Relaxed structures from a DFT study of the fcc Rh(111) / one sheet of 2H-MoS2 / fcc Rh(111) junction

They can include metastable forms and reference structures, such as a clean host or a free molecule. Learned potentials proposed many of the starting structures, and made any amorphous part.

The stack (Mo3Rh40S6), relaxed in r2SCAN+rVV10 under constraints:
49
Lattice="5.4268 0 0 -2.7134 4.6998 0 0 0 38" pbc="T T F"
Rh 0 1.567 6.5
Rh 2.713 1.567 6.5
Rh -1.357 3.916 6.5
Rh 1.357 3.916 6.5
Rh 1.357 0.783 8.672
Rh 4.07 0.783 8.672
Rh 0 3.133 8.672
Rh 2.713 3.133 8.672
Rh -0.001 0.001 10.819
Rh 2.715 0.003 10.818
Rh -1.354 2.349 10.819
Rh 1.358 2.352 10.846
Rh 2.704 1.543 13.004
Rh -0.015 1.593 13.004
Rh -1.355 3.919 12.982
Rh 1.387 3.923 13.004
Rh 4.072 0.786 15.117
Rh 1.296 0.787 15.181
Rh 2.739 3.08 15.181
Rh 0.034 3.185 15.182
S 0.533 0.769 17.375
S 3.14 2.433 17.375
S 0.395 3.859 17.375
Mo 4.069 0.787 18.906
Mo 1.355 2.353 18.965
Mo -1.358 3.92 19.021
S 0.399 0.85 20.555
S 3.136 2.276 20.553
S 0.533 3.935 20.555
Rh 0.026 1.52 22.749
Rh 2.751 1.626 22.747
Rh 1.298 3.928 22.749
Rh -1.353 3.928 22.812
Rh 2.7 0.033 24.927
Rh -1.326 2.366 24.927
Rh 1.36 2.36 24.943
Rh 2.707 4.685 24.926
Rh 1.361 0.79 27.11
Rh 4.074 0.793 27.084
Rh 0.001 3.142 27.111
Rh 2.717 3.144 27.11
Rh 0.002 1.574 29.257
Rh 2.715 1.574 29.257
Rh -1.355 3.924 29.257
Rh 1.359 3.924 29.257
Rh 0.002 0.008 31.429
Rh 2.715 0.008 31.429
Rh -1.355 2.358 31.429
Rh 1.359 2.358 31.429

The stack (Mo3Rh40S6), relaxed in r2SCAN+rVV10 under constraints:
49
Lattice="5.4268 0 0 -2.7134 4.6998 0 0 0 38" pbc="T T F"
Rh 0 1.567 6.5
Rh 2.713 1.567 6.5
Rh -1.357 3.916 6.5
Rh 1.357 3.916 6.5
Rh 1.357 0.783 8.672
Rh 4.07 0.783 8.672
Rh 0 3.133 8.672
Rh 2.713 3.133 8.672
Rh 0.002 0.003 10.818
Rh 2.712 0.001 10.818
Rh 1.359 2.349 10.819
Rh -1.356 2.352 10.846
Rh -0.009 1.543 13.004
Rh 2.698 1.593 13.004
Rh -1.327 3.924 13.004
Rh 1.358 3.918 12.982
Rh 1.359 0.787 15.118
Rh 4.01 0.786 15.18
Rh 0.025 3.08 15.181
Rh 2.747 3.185 15.183
S 3.24 0.764 17.373
S 0.421 2.427 17.374
S 3.104 3.853 17.376
Mo 1.351 0.781 18.908
Mo 4.064 2.347 18.964
Mo 1.35 3.914 19.021
S 3.104 0.842 20.555
S 0.421 2.269 20.553
S -2.186 3.932 20.554
Rh 2.745 1.524 22.748
Rh 0.026 1.629 22.746
Rh -1.418 3.919 22.747
Rh 1.357 3.926 22.81
Rh 1.354 0.788 24.947
Rh 4.097 0.787 24.924
Rh 2.694 3.117 24.924
Rh -0.012 3.167 24.924
Rh -0.004 0.008 27.11
Rh 2.714 0.006 27.11
Rh -1.358 2.358 27.082
Rh 1.357 2.36 27.109
Rh 0 1.576 29.256
Rh 2.713 1.576 29.256
Rh -1.357 3.925 29.256
Rh 1.357 3.925 29.256
Rh 1.357 0.792 31.428
Rh 4.07 0.792 31.428
Rh 0 3.142 31.428
Rh 2.713 3.142 31.428

The stack (Mo3Rh40S6), relaxed in r2SCAN+rVV10 under constraints:
49
Lattice="5.4268 0 0 -2.7134 4.6998 0 0 0 38" pbc="T T F"
Rh 0 1.567 6.5
Rh 2.713 1.567 6.5
Rh -1.357 3.916 6.5
Rh 1.357 3.916 6.5
Rh 1.357 0.783 8.672
Rh 4.07 0.783 8.672
Rh 0 3.133 8.672
Rh 2.713 3.133 8.672
Rh 2.715 0.004 10.815
Rh 5.426 0.001 10.817
Rh -1.354 2.349 10.827
Rh 1.355 2.351 10.839
Rh 2.718 1.537 13.005
Rh -0.003 1.599 13.011
Rh -1.371 3.922 12.983
Rh 1.377 3.925 12.996
Rh 1.318 0.79 15.147
Rh 4.109 0.788 15.148
Rh 2.713 3.069 15.18
Rh 0.002 3.194 15.176
S 0.117 0.848 17.297
S 2.786 2.464 17.387
S 0.072 3.943 17.369
Mo 3.716 0.85 18.949
Mo 0.973 2.392 18.948
Mo -1.731 4.013 18.948
S 2.786 2.464 20.511
S 0.072 3.943 20.527
S 0.117 0.848 20.6
Rh 4.109 0.798 22.749
Rh 2.713 3.078 22.717
Rh 0.001 3.204 22.721
Rh 1.317 0.8 22.75
Rh 2.717 1.547 24.892
Rh -0.004 1.609 24.887
Rh -1.372 3.932 24.914
Rh 1.377 3.935 24.901
Rh -0.002 0.011 27.081
Rh 2.714 0.014 27.081
Rh -1.355 2.359 27.07
Rh 1.354 2.362 27.058
Rh 1.356 0.793 29.225
Rh 4.07 0.793 29.225
Rh 0 3.143 29.225
Rh 2.713 3.143 29.225
Rh -0.001 1.577 31.397
Rh 2.713 1.577 31.397
Rh -1.357 3.927 31.397
Rh 1.356 3.927 31.397

The stack (Mo3Rh40S6), relaxed in r2SCAN+rVV10 under constraints:
49
Lattice="5.4268 0 0 -2.7134 4.6998 0 0 0 38" pbc="T T F"
Rh 0 1.567 6.5
Rh 2.713 1.567 6.5
Rh -1.357 3.916 6.5
Rh 1.357 3.916 6.5
Rh 1.357 0.783 8.672
Rh 4.07 0.783 8.672
Rh 0 3.133 8.672
Rh 2.713 3.133 8.672
Rh 0 0.005 10.816
Rh 2.722 0 10.817
Rh 4.069 2.344 10.816
Rh 1.359 2.35 10.806
Rh 0.003 1.594 13.002
Rh 2.692 1.557 13.002
Rh -1.356 3.917 12.979
Rh 1.379 3.905 13.001
Rh 1.357 2.355 15.131
Rh 0.026 0.058 15.191
Rh 4.011 2.351 15.192
Rh 0.031 4.656 15.191
S 0.421 0.711 17.366
S 3.244 2.373 17.367
S 0.393 3.987 17.367
Mo 1.352 2.357 18.901
Mo 4.067 0.79 18.958
Mo -1.361 3.924 19.013
S 0.424 0.87 20.547
S 3.105 2.297 20.545
S 0.529 3.906 20.547
Rh 0.024 1.524 22.74
Rh 2.747 1.629 22.738
Rh 1.296 3.93 22.74
Rh -1.355 3.931 22.804
Rh 2.698 0.037 24.917
Rh -1.327 2.368 24.917
Rh 1.357 2.363 24.939
Rh 2.704 4.687 24.917
Rh 1.358 0.793 27.102
Rh 4.071 0.796 27.075
Rh -0.002 3.145 27.103
Rh 2.715 3.147 27.103
Rh -0.001 1.578 29.249
Rh 2.713 1.578 29.249
Rh -1.357 3.927 29.249
Rh 1.356 3.927 29.249
Rh -0.001 0.011 31.421
Rh 2.713 0.011 31.421
Rh -1.357 2.361 31.421
Rh 1.356 2.361 31.421

The stack (Mo3Rh40S6), relaxed in r2SCAN+rVV10 under constraints:
49
Lattice="5.4268 0 0 -2.7134 4.6998 0 0 0 38" pbc="T T F"
Rh 0 1.567 6.5
Rh 2.713 1.567 6.5
Rh -1.357 3.916 6.5
Rh 1.357 3.916 6.5
Rh 1.357 0.783 8.672
Rh 4.07 0.783 8.672
Rh 0 3.133 8.672
Rh 2.713 3.133 8.672
Rh -1.351 2.351 10.817
Rh 1.358 2.355 10.815
Rh -2.709 4.699 10.809
Rh -0.001 4.693 10.812
Rh 0.013 1.557 12.996
Rh 2.699 1.565 12.977
Rh -1.365 3.905 13.006
Rh 1.371 3.951 13.004
Rh 0.038 0.004 15.174
Rh 4.068 2.298 15.183
Rh 1.354 2.42 15.182
Rh -0.035 4.699 15.158
S -1.24 4.692 17.278
S 4.141 1.602 17.363
S 1.426 3.08 17.37
Mo 2.333 1.528 18.934
Mo -0.385 3.152 18.937
Mo 2.356 4.693 18.938
S 4.137 1.601 20.511
S 1.426 3.078 20.501
S -1.243 4.695 20.587
Rh 0.031 0.022 22.736
Rh 2.667 0.016 22.738
Rh 4.064 2.313 22.707
Rh 1.35 2.439 22.704
Rh 0.011 1.584 24.887
Rh 2.689 1.584 24.901
Rh -1.371 3.909 24.875
Rh 1.351 3.97 24.878
Rh -0.011 3.156 27.044
Rh 1.346 0.807 27.068
Rh 4.064 0.803 27.068
Rh 2.707 3.157 27.057
Rh -0.007 0.023 29.212
Rh 2.707 0.023 29.212
Rh -1.363 2.373 29.212
Rh 1.35 2.373 29.212
Rh -0.007 1.59 31.383
Rh 2.707 1.59 31.383
Rh -1.363 3.94 31.383
Rh 1.35 3.94 31.383

The stack (Mo3Rh40S6), relaxed in r2SCAN+rVV10 under constraints:
49
Lattice="5.4268 0 0 -2.7134 4.6998 0 0 0 38" pbc="T T F"
Rh 0 1.567 6.5
Rh 2.713 1.567 6.5
Rh -1.357 3.916 6.5
Rh 1.357 3.916 6.5
Rh 1.357 0.783 8.672
Rh 4.07 0.783 8.672
Rh 0 3.133 8.672
Rh 2.713 3.133 8.672
Rh 0.008 0 10.817
Rh 2.713 0.005 10.816
Rh -1.355 2.35 10.806
Rh 1.356 2.344 10.816
Rh -0.021 1.558 13.002
Rh 2.717 1.594 13.002
Rh -1.335 3.905 13.001
Rh 1.357 3.917 12.98
Rh -1.356 2.355 15.132
Rh 2.739 0.058 15.192
Rh 1.299 2.351 15.192
Rh -2.682 4.656 15.192
S 3.128 0.708 17.367
S 0.526 2.372 17.366
S 3.1 3.987 17.368
Mo 4.059 2.355 18.896
Mo 1.347 0.789 18.96
Mo 1.346 3.923 19.011
S 3.129 0.869 20.548
S 0.386 2.293 20.545
S -2.189 3.906 20.547
Rh 2.741 1.537 22.723
Rh 0.02 1.638 22.721
Rh -1.419 3.927 22.721
Rh 1.353 3.936 22.78
Rh 1.353 0.796 24.929
Rh 4.085 0.785 24.914
Rh 2.687 3.139 24.913
Rh 0 3.173 24.913
Rh -0.005 1.584 27.096
Rh 2.717 1.58 27.096
Rh -1.362 3.923 27.096
Rh 1.354 3.93 27.107
Rh -0.005 0.013 29.24
Rh 2.708 0.013 29.24
Rh -1.362 2.363 29.24
Rh 1.352 2.363 29.24
Rh 1.352 0.796 31.412
Rh 4.065 0.796 31.412
Rh -0.005 3.146 31.412
Rh 2.708 3.146 31.412

One of the parted halves (Mo3Rh20S6), relaxed in r2SCAN+rVV10 with the first 8 atoms held:
29
Lattice="5.4268 0 0 -2.7134 4.6998 0 0 0 38" pbc="T T F"
Rh 0 1.567 6.5
Rh 2.713 1.567 6.5
Rh -1.357 3.916 6.5
Rh 1.357 3.916 6.5
Rh 1.357 0.783 8.672
Rh 4.07 0.783 8.672
Rh 0 3.133 8.672
Rh 2.713 3.133 8.672
Rh 0 0.001 10.82
Rh 2.716 0.002 10.819
Rh -1.355 2.348 10.82
Rh 1.358 2.352 10.846
Rh 2.703 1.541 13.003
Rh -0.016 1.593 13.004
Rh -1.354 3.918 12.983
Rh 1.389 3.921 13.004
Rh 4.071 0.784 15.109
Rh 1.292 0.787 15.184
Rh 2.742 3.075 15.184
Rh 0.037 3.185 15.183
S 0.535 0.793 17.388
S 3.141 2.424 17.387
S 0.425 3.866 17.385
Mo 4.081 0.794 18.936
Mo 1.368 2.361 19.001
Mo -1.346 3.927 19
S 0.441 0.794 20.548
S 3.188 2.342 20.547
S 0.474 3.947 20.547

One of the parted halves (Rh20), relaxed in r2SCAN+rVV10 with the first 8 atoms held:
20
Lattice="5.4268 0 0 -2.7134 4.6998 0 0 0 38" pbc="T T F"
Rh 0.002 1.574 29.257
Rh 2.715 1.574 29.257
Rh -1.355 3.924 29.257
Rh 1.359 3.924 29.257
Rh 0.002 0.008 31.429
Rh 2.715 0.008 31.429
Rh -1.355 2.358 31.429
Rh 1.359 2.358 31.429
Rh 0.002 1.57 22.797
Rh 2.715 1.571 22.796
Rh -1.355 3.92 22.797
Rh 1.359 3.92 22.796
Rh 0.005 0.008 24.925
Rh 2.718 0.008 24.925
Rh -1.353 2.358 24.925
Rh 1.361 2.358 24.924
Rh 1.36 0.792 27.094
Rh 4.073 0.791 27.094
Rh 0.003 3.141 27.094
Rh 2.717 3.142 27.094

One of the parted halves (Rh20, net moment 4.3 μB), relaxed in r2SCAN+rVV10 with the first 8 atoms held:
20
Lattice="5.4268 0 0 -2.7134 4.6998 0 0 0 38" pbc="T T F"
Rh 0.002 1.574 29.257
Rh 2.715 1.574 29.257
Rh -1.355 3.924 29.257
Rh 1.359 3.924 29.257
Rh 0.002 0.008 31.429
Rh 2.715 0.008 31.429
Rh -1.355 2.358 31.429
Rh 1.359 2.358 31.429
Rh 0.003 1.574 22.794
Rh 2.716 1.574 22.794
Rh -1.354 3.924 22.794
Rh 1.36 3.924 22.794
Rh 0.003 0.01 24.925
Rh 2.717 0.01 24.925
Rh -1.353 2.359 24.925
Rh 1.361 2.359 24.925
Rh 1.36 0.792 27.093
Rh 4.073 0.792 27.093
Rh 0.003 3.142 27.093
Rh 2.716 3.142 27.093
